Relaxed structures from a DFT study of an N vacancy near the interface of SiO2 on GaN(1-100)

They can include metastable forms and reference structures, such as a clean host or a free molecule. Learned potentials proposed many of the starting structures, and made any amorphous part.

A periodic cell (Ga80H4N79O70Si35, charge +3), relaxed in r2SCAN:
268
Lattice="12.7344 0 0 0 10.3688 0 -0.7418 0.9081 25.2844" pbc="T T T"
N 10.867 4.69 0.445
Ga 4.174 3.072 0.511
Ga 10.846 2.727 0.615
N 4.481 4.925 0.581
Ga 10.906 7.921 0.645
Ga 1.362 8.073 0.585
N 10.844 9.878 0.646
N 1.457 10.066 0.6
Ga 1.279 2.813 0.7
N 7.64 4.521 0.744
N 1.353 4.762 0.676
Ga 7.735 7.984 0.679
Ga 4.553 8.099 0.823
N 7.71 9.961 0.922
N 4.653 10.084 0.879
Ga 7.62 2.628 1.151
Ga 12.499 0.227 1.506
Ga 12.438 5.432 1.486
N 12.456 2.175 1.603
Ga 9.299 5.324 1.551
Ga 6.132 5.42 1.631
Ga 2.897 5.546 1.607
N 9.318 7.279 1.631
N 12.534 7.382 1.585
Ga 9.364 0.186 1.746
Ga 2.971 0.295 1.7
N 2.932 2.259 1.665
N 6.144 7.362 1.683
N 2.903 7.471 1.66
N 9.385 2.125 1.772
Ga 6.208 0.251 1.886
Ga 12.503 2.82 3.436
N 6.132 4.735 3.449
N 9.34 4.748 3.432
N 2.954 4.822 3.424
N 12.495 4.78 3.362
Ga 12.521 7.999 3.425
N 12.528 9.963 3.386
Ga 6.202 2.758 3.454
Ga 2.969 2.873 3.492
Ga 9.341 7.936 3.469
Ga 2.931 8.03 3.506
Ga 6.158 7.972 3.526
N 9.356 9.894 3.546
N 2.962 9.989 3.503
Ga 9.391 2.8 3.555
N 6.159 9.931 3.641
Ga 1.337 5.428 4.348
Ga 1.347 0.246 4.377
Ga 10.966 0.201 4.395
N 1.371 2.203 4.376
N 4.576 2.19 4.378
N 10.974 2.158 4.442
Ga 4.545 5.416 4.382
Ga 7.75 5.378 4.378
Ga 10.934 5.406 4.356
N 7.749 7.328 4.427
N 1.351 7.378 4.418
N 4.535 7.369 4.42
N 10.951 7.352 4.399
Ga 4.536 0.234 4.456
Ga 7.792 0.203 4.477
N 7.777 2.159 4.454
Ga 1.366 2.828 6.215
Ga 4.577 2.829 6.224
N 1.361 4.782 6.2
N 4.557 4.779 6.227
N 7.752 4.766 6.233
N 10.934 4.77 6.215
Ga 10.95 7.99 6.238
N 10.953 9.944 6.244
N 1.368 9.964 6.227
Ga 7.761 2.816 6.266
Ga 10.944 2.816 6.254
Ga 1.365 8.007 6.254
Ga 4.544 8 6.261
Ga 7.756 7.982 6.26
N 7.763 9.935 6.298
N 4.545 9.955 6.278
N 2.971 2.186 7.128
Ga 2.951 5.42 7.13
Ga 6.159 5.411 7.144
N -0.204 2.178 7.171
N 6.158 2.177 7.164
N 9.352 2.176 7.192
Ga 9.35 5.404 7.153
Ga 12.514 5.414 7.152
N -0.201 7.366 7.217
N 2.952 7.374 7.211
N 6.141 7.362 7.178
N 9.36 7.354 7.171
Ga -0.209 10.594 7.163
Ga 2.949 10.601 7.155
Ga 6.154 10.591 7.153
Ga 9.368 10.589 7.167
Ga 2.965 2.833 8.947
Ga -0.226 2.829 8.985
Ga 6.169 2.833 8.981
Ga 9.347 2.826 9.019
N -0.219 4.783 9.006
N 2.955 4.787 8.978
N 6.165 4.783 8.999
N 9.35 4.774 9.009
Ga 6.147 7.998 9.004
Ga 9.37 8 8.993
N -0.211 9.949 9.015
N 2.958 9.961 9.015
N 6.152 9.951 8.998
N 9.359 9.956 9.009
Ga -0.191 7.997 9.062
Ga 2.95 8.008 9.057
N 1.381 2.17 9.872
N 4.564 2.173 9.879
Ga 1.369 5.446 9.912
Ga 4.556 5.433 9.869
Ga 7.767 5.398 9.934
N 7.757 7.35 9.883
Ga 1.359 10.582 9.908
Ga 4.569 10.591 9.864
Ga 7.753 10.621 9.864
Ga 10.941 10.603 9.928
N 7.74 2.204 9.96
N 10.934 2.191 9.955
Ga 10.928 5.403 9.958
N 4.551 7.387 9.999
N 10.947 7.357 9.973
N 1.398 7.394 10.097
Ga 1.349 2.887 11.636
Ga 4.567 2.879 11.652
N 1.362 4.831 11.736
N 4.557 4.818 11.695
Ga 7.783 8.022 11.657
N 7.726 9.971 11.68
Ga 7.737 2.849 11.804
Ga 10.94 2.848 11.785
N 7.782 4.788 11.816
N 10.909 4.791 11.819
Ga 10.954 7.991 11.79
N 1.389 9.914 11.809
N 4.555 9.927 11.788
N 10.947 9.944 11.758
Ga 4.554 7.965 11.851
Ga 1.392 7.968 12.021
Ga 2.962 10.706 12.403
N 2.955 2.216 12.534
N -0.16 2.143 12.62
Ga 6.174 10.602 12.574
Ga 9.334 10.587 12.616
N 9.336 2.148 12.66
N 6.09 2.151 12.71
Ga 2.97 5.398 12.681
Ga 6.148 5.354 12.674
N 6.243 7.364 12.674
N 9.31 7.425 12.681
Ga -0.227 10.558 12.732
Ga -0.224 5.361 12.783
Ga 9.354 5.437 12.826
N -0.248 7.319 12.931
N 3.09 7.367 13.106
H 9.366 2.43 13.643
Si 2.893 2.838 14.204
O 2.915 4.418 14.179
O 5.959 4.384 14.209
O 9.048 9.777 14.205
Si 0.039 2.742 14.264
Si 5.751 2.807 14.334
O -0.135 4.327 14.275
Si 6.391 7.87 14.322
Si 9.219 8.184 14.281
O -0.159 9.619 14.29
O 6.185 9.575 14.281
Si 12.17 8.089 14.544
O 9.517 5.095 14.6
O 1.515 2.227 14.774
O 4.271 2.269 14.811
Si 3.565 7.521 14.885
O 11.638 1.913 15.05
O 5.162 7.139 15.023
O 7.836 7.593 14.963
O 10.613 7.826 14.962
H 6.57 10.091 15.016
O 6.663 2.034 15.394
O 3.601 9.03 15.55
O 2.782 6.487 15.823
O 0.157 7.383 15.784
Si 9.364 4.703 16.159
O 7.907 4.051 16.364
Si 11.374 2.295 16.606
O 10.405 3.554 16.599
Si 7.28 2.647 16.784
O 8.236 1.413 17.115
O 0.054 2.713 17.244
Si 3.813 9.259 17.207
O 9.517 5.849 17.278
O 10.776 1.035 17.405
Si 0.042 7.612 17.407
Si 2.741 6.468 17.472
O 0.296 9.202 17.588
O 2.683 10.35 17.569
O 3.603 7.788 17.856
O 5.222 9.734 17.888
O 6.287 2.969 17.99
O 1.217 6.645 17.968
O 3.391 5.162 18.148
Si 9.359 1.055 18.191
O 11.416 7.269 18.172
Si 1.362 10.03 18.468
Si 10.061 6.523 18.645
Si 0.409 2.545 18.818
O 9.061 9.989 18.777
O 0.786 1.007 19.1
O 1.605 3.529 19.131
O 8.883 7.493 19.163
O 9.365 2.231 19.302
O 4.122 2.846 19.291
Si 3.081 4.069 19.322
Si 5.707 2.604 19.452
Si 5.594 9.903 19.512
O 1.806 9.024 19.624
O 11.887 2.97 19.716
O 6.025 1.065 19.771
Si 8.52 8.904 19.83
O 10.404 5.593 19.946
O 6.895 9.022 19.949
Si 10.55 2.402 20.406
O 4.274 9.611 20.423
O 6.341 3.483 20.659
O 3.161 4.695 20.802
O 3.296 7.272 20.839
Si 2.892 8.817 20.779
O 10.864 0.922 20.939
O 8.139 5.351 21.191
O 5.478 5.895 21.243
O 9.376 9.116 21.213
Si 9.736 5.073 21.337
O 10.038 3.485 21.482
Si 6.656 4.81 21.523
Si 3.873 5.945 21.491
O 12.045 9.022 21.765
Si 10.681 9.922 21.777
O 2.058 9.2 22.105
O 10.327 5.744 22.726
Si 0.578 9.33 22.764
O 6.628 4.603 23.147
O 3.446 5.896 23.075
O 0.332 10.922 23.113
O 10.514 10.428 23.304
O 8.206 11.132 23.831
O 2.657 0.981 23.889
O 5.44 11.11 23.911
O 8.227 6.5 24.011
Si 9.842 6.433 24.115
O 0.557 8.468 24.134
O 5.635 6.779 24.172
Si 9.756 1.051 24.285
Si 1.099 1.331 24.266
Si 6.853 5.734 24.272
Si 4.029 6.727 24.317
O 10.123 2.61 24.384
O 0.846 2.912 24.385
O 10.385 7.905 24.369
Si 4.065 1.335 24.544
O 3.54 8.229 24.488
H 7.05 8.739 24.45
Si 6.865 1.201 24.585
O 4.213 2.943 24.627
O 6.886 2.77 24.823
H 0.629 6.008 24.992

A periodic cell (Ga80H4N79O70Si35, charge +2, net moment 1 μB), relaxed in r2SCAN:
268
Lattice="12.7344 0 0 0 10.3688 0 -0.7418 0.9081 25.2844" pbc="T T T"
N 10.907 4.751 0.418
Ga 10.974 2.803 0.596
N 4.579 4.894 0.647
Ga 7.756 8.01 0.647
Ga 10.948 7.975 0.61
Ga 1.393 8.089 0.6
N 10.862 9.945 0.611
N 1.482 10.087 0.593
Ga 1.389 2.851 0.695
N 7.7 4.549 0.702
N 1.403 4.795 0.67
Ga 7.752 2.636 0.798
Ga 4.486 2.989 0.765
Ga 4.551 8.075 0.786
N 4.638 10.059 0.791
N 7.708 10.067 0.905
Ga 12.542 0.276 1.511
Ga 9.353 5.375 1.537
Ga 12.492 5.475 1.482
N 9.396 2.166 1.636
N 12.529 2.224 1.598
Ga 2.953 5.537 1.614
N 9.336 7.34 1.581
N 12.547 7.426 1.573
Ga 9.408 0.227 1.734
Ga 2.981 0.306 1.698
N 2.998 2.263 1.678
Ga 6.183 5.45 1.656
N 6.187 7.405 1.65
N 2.931 7.472 1.659
O 6.132 2.207 1.825
Ga 6.129 0.208 1.857
N 12.511 4.817 3.342
Ga 12.52 2.858 3.436
N 2.973 4.838 3.427
N 9.352 4.794 3.392
Ga 12.534 8.033 3.425
N 12.534 9.996 3.365
Ga 2.963 2.889 3.517
Ga 9.37 2.851 3.485
N 6.157 4.807 3.47
Ga 6.169 8.004 3.528
Ga 9.357 7.98 3.454
Ga 2.946 8.052 3.507
N 9.36 9.942 3.507
N 2.976 10.009 3.488
N 6.153 9.971 3.608
Ga 6.164 2.892 3.662
Ga 10.974 0.238 4.389
Ga 1.356 0.268 4.382
N 1.367 2.224 4.373
N 4.553 2.217 4.42
N 7.782 2.196 4.4
N 10.947 2.198 4.374
Ga 7.783 5.438 4.393
Ga 10.953 5.438 4.35
Ga 1.351 5.455 4.354
Ga 4.544 5.463 4.409
N 1.361 7.404 4.399
N 4.551 7.405 4.404
N 7.77 7.379 4.402
N 10.956 7.386 4.368
Ga 7.789 0.235 4.461
Ga 4.534 0.261 4.476
Ga 1.365 2.848 6.23
Ga 10.937 2.839 6.231
N 1.366 4.802 6.183
N 4.564 4.802 6.223
N 7.765 4.789 6.211
N 10.936 4.793 6.182
Ga 10.957 8.016 6.236
N 1.371 9.983 6.203
N 10.953 9.971 6.21
Ga 7.775 2.839 6.272
Ga 4.556 2.852 6.28
Ga 1.372 8.028 6.256
Ga 4.55 8.024 6.275
Ga 7.764 8.015 6.266
N 4.549 9.976 6.266
N 7.763 9.968 6.261
N 2.957 2.199 7.13
N 6.168 2.199 7.141
N 12.515 2.196 7.135
Ga 2.952 5.439 7.144
N 9.368 7.376 7.145
N 9.357 2.194 7.163
Ga 6.169 5.431 7.156
Ga 9.36 5.425 7.158
Ga 12.517 5.432 7.151
N -0.2 7.384 7.189
N 2.957 7.39 7.188
N 6.153 7.381 7.155
Ga -0.204 10.609 7.164
Ga 2.947 10.613 7.173
Ga 6.155 10.61 7.17
Ga 9.369 10.606 7.166
Ga -0.228 2.833 8.981
Ga 2.962 2.834 8.973
Ga 6.168 2.837 8.995
Ga 9.342 2.831 9.025
N -0.223 4.789 8.977
N 2.955 4.791 8.96
N 6.172 4.789 8.979
N 9.352 4.78 8.984
Ga 6.144 8.012 9.014
Ga 9.372 8.012 8.995
N -0.206 9.962 8.982
N 2.955 9.966 8.985
N 6.146 9.962 8.975
N 9.354 9.967 8.981
Ga -0.18 8.014 9.062
Ga 2.955 8.021 9.065
N 1.367 2.17 9.845
N 4.568 2.179 9.855
N 7.741 2.205 9.943
N 10.932 2.192 9.929
Ga 1.367 5.449 9.908
Ga 4.559 5.434 9.879
Ga 7.769 5.4 9.942
N 7.765 7.352 9.854
N 10.953 7.36 9.944
Ga 1.377 10.574 9.943
Ga 4.551 10.587 9.914
Ga 7.738 10.617 9.882
Ga 10.946 10.602 9.917
Ga 10.929 5.407 9.953
N 4.551 7.384 9.972
N 1.399 7.393 10.07
Ga 1.371 2.857 11.635
Ga 4.551 2.833 11.668
N 1.356 4.82 11.707
N 4.561 4.79 11.673
Ga 7.772 8.022 11.65
N 4.53 9.948 11.723
N 10.946 9.941 11.723
N 7.72 9.968 11.671
Ga 7.709 2.824 11.822
Ga 10.938 2.838 11.779
N 7.785 4.765 11.793
N 10.905 4.785 11.793
Ga 10.956 7.992 11.779
N 1.382 9.921 11.758
Ga 4.572 8.014 11.852
Ga 1.409 8.002 12.027
N 2.945 2.211 12.508
N -0.17 2.133 12.605
N 9.335 2.136 12.639
Ga 2.979 5.4 12.649
N 6.246 7.321 12.608
N 9.319 7.407 12.649
Ga 9.324 10.571 12.599
N 6.088 2.127 12.725
Ga 6.144 5.366 12.658
Ga -0.206 10.532 12.702
Ga 6.132 10.534 12.673
Ga 2.958 10.602 12.723
Ga -0.217 5.356 12.753
Ga 9.344 5.426 12.814
N -0.246 7.308 12.908
N 3.094 7.354 13.103
H 9.368 2.414 13.622
O 2.871 4.435 14.146
Si 0.026 2.745 14.242
Si 2.882 2.848 14.156
O 5.989 4.395 14.185
O 6.085 9.523 14.191
O 9.156 9.761 14.192
H 2.89 10.258 14.196
Si 5.746 2.824 14.337
O -0.196 4.327 14.251
Si 6.367 7.951 14.26
Si 9.213 8.166 14.261
O -0.225 9.597 14.274
Si 12.147 8.058 14.523
O 9.493 4.997 14.58
O 1.498 2.279 14.773
O 4.259 2.338 14.813
O 5.202 7.062 14.945
Si 3.622 7.457 14.891
O 7.825 7.579 14.89
O 10.601 7.736 14.946
O 11.639 1.908 15.05
O 6.637 2.134 15.46
O 3.658 8.89 15.695
O 2.846 6.413 15.844
O 0.159 7.355 15.763
Si 9.382 4.683 16.155
O 7.92 4.104 16.491
Si 11.377 2.262 16.603
O 10.419 3.534 16.63
Si 7.266 2.692 16.833
O 8.223 1.452 17.154
O 9.602 5.864 17.237
O 0.06 2.633 17.273
Si 3.882 9.125 17.299
O 10.763 1.006 17.412
Si 0.093 7.542 17.385
Si 2.78 6.374 17.474
O 0.398 9.117 17.602
O 2.79 10.254 17.707
O 1.239 6.534 17.938
O 3.624 7.666 17.981
O 5.285 9.588 17.994
O 6.33 2.987 18.11
Si 9.349 1.058 18.196
O 3.418 5.052 18.154
O 11.48 7.25 18.212
Si 1.43 9.927 18.524
Si 10.104 6.513 18.617
Si 0.446 2.438 18.827
O 9.02 10.01 18.825
O 0.796 0.896 19.134
O 1.677 3.376 19.143
O 8.926 7.482 19.148
O 9.405 2.226 19.327
Si 3.11 4.003 19.353
Si 5.775 2.534 19.543
O 4.197 2.825 19.472
Si 5.629 9.826 19.582
O 1.832 8.914 19.707
O 6.083 0.986 19.812
O 11.958 2.917 19.757
Si 8.532 8.872 19.836
O 10.394 5.565 19.935
O 6.919 8.941 20.058
Si 10.598 2.382 20.41
O 4.301 9.602 20.515
O 6.445 3.31 20.824
O 3.084 4.718 20.804
Si 2.933 8.786 20.861
O 10.889 0.898 20.96
O 3.423 7.276 21.053
O 9.395 9.068 21.224
Si 9.769 5.048 21.335
O 8.155 5.288 21.274
O 5.488 5.688 21.403
O 10.098 3.468 21.5
Si 6.717 4.662 21.637
Si 3.875 5.854 21.58
O 12.032 9.006 21.826
Si 10.671 9.904 21.78
O 2.065 9.225 22.158
O 10.358 5.754 22.718
Si 0.579 9.326 22.793
O 3.447 5.747 23.166
O 0.289 10.911 23.156
O 6.783 4.479 23.313
O 10.38 10.443 23.29
O 5.473 0.877 23.842
O 2.65 1.077 23.819
O 8.22 1.22 23.841
O 8.261 6.6 23.968
Si 9.884 6.486 24.082
O 5.654 6.768 24.103
O 0.571 8.46 24.161
Si 9.833 1.181 24.276
Si 1.086 1.365 24.257
Si 6.916 5.801 24.26
O 10.426 7.957 24.335
O 10.31 2.701 24.357
O 0.802 2.931 24.373
Si 4.051 6.639 24.352
H 7.055 8.914 24.396
Si 4.046 1.396 24.502
O 3.543 8.14 24.486
Si 6.845 1.243 24.603
O 4.302 2.979 24.626
H 0.693 6.039 24.986

A periodic cell (Ga80H4N79O70Si35, net moment 1 μB), relaxed in r2SCAN:
268
Lattice="12.7344 0 0 0 10.3688 0 -0.7418 0.9081 25.2844" pbc="T T T"
Ga 3.86 3.179 0.054
N 10.854 4.691 0.442
Ga 10.831 2.719 0.619
N 4.492 5.002 0.552
Ga 1.37 8.064 0.613
N 1.466 10.044 0.601
Ga 1.27 2.818 0.684
N 7.627 4.508 0.732
N 1.319 4.783 0.694
Ga 10.898 7.922 0.662
Ga 7.727 7.992 0.695
N 10.848 9.877 0.655
Ga 4.563 8.107 0.857
N 7.717 9.971 0.919
N 4.663 10.059 0.916
Ga 7.588 2.599 1.109
Ga 12.511 0.238 1.507
Ga 12.423 5.435 1.502
N 12.434 2.181 1.606
N 2.899 2.253 1.617
Ga 9.28 5.314 1.551
Ga 6.1 5.398 1.617
Ga 2.914 5.529 1.587
N 9.315 7.273 1.636
N 12.523 7.387 1.592
Ga 2.981 0.328 1.702
N 6.159 7.355 1.695
N 2.906 7.462 1.665
Ga 9.364 0.2 1.751
N 9.375 2.134 1.778
Ga 6.22 0.304 1.896
Ga 6.21 2.742 3.436
Ga 12.504 2.816 3.433
Ga 2.976 2.863 3.424
N 6.135 4.72 3.439
N 9.338 4.749 3.43
N 2.956 4.818 3.411
N 12.487 4.78 3.368
Ga 12.522 8.005 3.431
N 12.531 9.966 3.383
Ga 9.34 7.936 3.474
Ga 2.935 8.028 3.504
Ga 6.164 7.976 3.526
N 9.36 9.894 3.544
N 2.965 9.982 3.5
Ga 9.386 2.799 3.554
N 6.169 9.931 3.638
Ga 1.344 5.421 4.338
Ga 4.54 0.233 4.447
Ga 10.969 0.205 4.395
Ga 1.356 0.253 4.372
N 1.376 2.208 4.363
N 4.577 2.187 4.353
N 10.972 2.16 4.441
Ga 4.546 5.406 4.37
Ga 7.743 5.375 4.373
Ga 10.932 5.406 4.359
N 7.752 7.325 4.428
N 1.351 7.373 4.41
N 4.54 7.362 4.411
N 10.952 7.354 4.397
Ga 7.794 0.204 4.481
N 7.782 2.158 4.458
Ga 1.373 2.826 6.202
Ga 4.576 2.823 6.205
N 1.363 4.782 6.188
N 4.559 4.775 6.212
N 7.754 4.765 6.225
N 10.934 4.77 6.21
Ga 1.37 8.008 6.248
Ga 10.955 7.993 6.24
N 10.956 9.945 6.236
N 1.37 9.964 6.212
Ga 7.761 2.814 6.267
Ga 10.946 2.815 6.255
Ga 4.546 7.998 6.255
Ga 7.757 7.981 6.263
N 7.767 9.933 6.294
N 4.548 9.952 6.263
N 2.974 2.185 7.109
N 6.156 2.175 7.148
Ga 2.955 5.417 7.123
Ga 6.159 5.408 7.141
Ga 12.519 5.414 7.148
N -0.2 2.18 7.158
N 9.355 2.176 7.187
Ga 9.351 5.403 7.152
N -0.197 7.366 7.206
N 2.954 7.37 7.194
N 6.142 7.358 7.167
N 9.365 7.353 7.162
Ga -0.2 10.594 7.162
Ga 2.953 10.598 7.153
Ga 6.151 10.587 7.159
Ga 9.369 10.588 7.168
Ga 2.971 2.823 8.942
Ga -0.215 2.823 8.982
Ga 6.163 2.824 8.978
Ga 9.345 2.82 9.023
N -0.218 4.78 8.992
N 2.958 4.781 8.959
N 6.169 4.777 8.983
N 9.354 4.769 8.996
Ga 6.142 8 9.004
Ga 9.373 8.001 8.991
N -0.201 9.952 8.994
N 2.958 9.958 8.983
N 6.146 9.95 8.983
N 9.358 9.956 8.999
Ga -0.177 8.004 9.059
Ga 2.958 8.012 9.051
N 1.383 2.166 9.852
N 4.566 2.171 9.856
N 7.739 2.197 9.944
N 10.94 2.188 9.943
Ga 1.376 5.442 9.904
Ga 4.558 5.427 9.868
Ga 7.767 5.392 9.93
N 7.764 7.344 9.859
Ga 1.385 10.569 9.934
Ga 4.551 10.58 9.904
Ga 7.739 10.61 9.873
Ga 10.951 10.597 9.914
Ga 10.931 5.399 9.95
N 4.549 7.377 9.979
N 10.956 7.353 9.954
N 1.405 7.387 10.079
Ga 1.386 2.858 11.632
Ga 7.775 8.022 11.643
Ga 4.555 2.834 11.653
N 1.366 4.822 11.716
N 4.564 4.792 11.672
N 4.532 9.947 11.726
N 10.953 9.943 11.73
N 7.724 9.967 11.673
Ga 7.716 2.822 11.805
Ga 10.947 2.838 11.781
N 7.789 4.764 11.791
N 10.909 4.786 11.806
Ga 4.575 8.012 11.845
Ga 10.962 7.995 11.776
N 1.389 9.923 11.76
Ga 1.415 8.003 12.017
N 2.958 2.218 12.52
N -0.155 2.139 12.616
N 9.34 2.138 12.641
Ga 6.149 5.367 12.646
N 6.252 7.322 12.61
Ga 9.327 10.572 12.594
N 6.093 2.128 12.708
Ga -0.209 5.362 12.749
Ga 2.988 5.403 12.654
N 9.323 7.413 12.65
Ga -0.198 10.538 12.696
Ga 6.136 10.534 12.662
Ga 2.964 10.605 12.72
Ga 9.342 5.432 12.808
N -0.238 7.315 12.916
N 3.103 7.357 13.114
H 9.361 2.412 13.626
Si 0.05 2.757 14.247
Si 2.91 2.855 14.164
O 2.903 4.442 14.16
O 5.999 4.398 14.177
O 6.096 9.527 14.188
O 9.165 9.767 14.193
H 2.882 10.275 14.196
Si 5.772 2.824 14.315
O -0.176 4.34 14.256
Si 6.374 7.954 14.257
Si 9.22 8.17 14.258
O -0.225 9.613 14.275
Si 12.154 8.072 14.523
O 9.447 5.049 14.592
O 1.521 2.295 14.786
O 4.291 2.341 14.82
Si 3.636 7.472 14.896
O 7.831 7.591 14.894
O 10.608 7.744 14.946
O 5.214 7.065 14.952
O 11.662 1.935 15.069
O 6.716 2.139 15.399
O 3.698 8.918 15.676
O 0.167 7.396 15.778
O 2.853 6.451 15.871
Si 9.342 4.735 16.167
O 7.887 4.147 16.524
Si 11.379 2.342 16.604
O 10.371 3.567 16.599
Si 7.271 2.699 16.806
O 8.258 1.493 17.161
O 0.042 2.813 17.258
O 9.597 5.9 17.259
Si 3.905 9.193 17.277
O 10.805 1.087 17.441
Si 0.095 7.616 17.397
Si 2.788 6.447 17.506
O 0.392 9.198 17.588
O 2.8 10.327 17.629
O 6.241 2.934 18.011
O 1.248 6.628 17.967
O 3.629 7.75 17.974
O 5.298 9.659 17.995
Si 9.379 1.097 18.211
O 3.424 5.137 18.204
O 11.479 7.304 18.209
Si 1.439 10.049 18.465
Si 10.115 6.548 18.642
Si 0.425 2.581 18.809
O 9.084 10.023 18.795
O 0.827 1.042 19.026
O 1.609 3.559 19.185
O 8.944 7.521 19.177
O 4.103 2.791 19.343
O 9.393 2.231 19.369
Si 3.102 4.049 19.372
Si 5.696 2.576 19.478
Si 5.649 9.873 19.593
O 11.92 2.977 19.742
O 1.823 9.109 19.696
O 6.038 1.051 19.842
O 10.42 5.596 19.945
Si 8.586 8.929 19.857
O 6.97 9.03 20.048
Si 10.597 2.402 20.444
O 4.338 9.559 20.517
O 6.327 3.49 20.664
O 3.279 7.223 20.739
Si 2.931 8.785 20.798
O 3.222 4.657 20.861
O 10.949 0.926 20.968
O 8.157 5.322 21.203
O 5.509 5.927 21.214
O 9.46 9.131 21.228
Si 9.761 5.078 21.346
O 10.091 3.497 21.511
Si 6.658 4.815 21.524
Si 3.903 5.965 21.48
O -0.628 8.995 21.792
Si 10.764 9.926 21.809
O 2.132 9.082 22.166
O 10.346 5.771 22.723
Si 0.647 9.262 22.799
O 6.576 4.608 23.142
O 3.475 6.013 23.053
O 0.466 10.856 23.101
O 10.599 10.451 23.328
O 8.236 11.038 23.817
O 5.459 11.164 23.927
O 2.687 1.284 23.964
O 8.226 6.463 23.979
Si 9.836 6.433 24.124
O 5.659 6.817 24.151
O 0.574 8.409 24.167
Si 9.768 1.037 24.297
Si 1.072 1.352 24.288
Si 6.837 5.734 24.274
Si 4.051 6.816 24.33
O 10.087 2.603 24.382
O 0.518 2.846 24.36
O 10.353 7.917 24.37
O 3.606 8.337 24.469
H 7.068 8.734 24.468
Si 6.917 1.197 24.574
Si 4.13 1.415 24.652
O 7.107 2.76 24.776
O 4.486 2.951 24.984
H 0.605 6.023 25.01
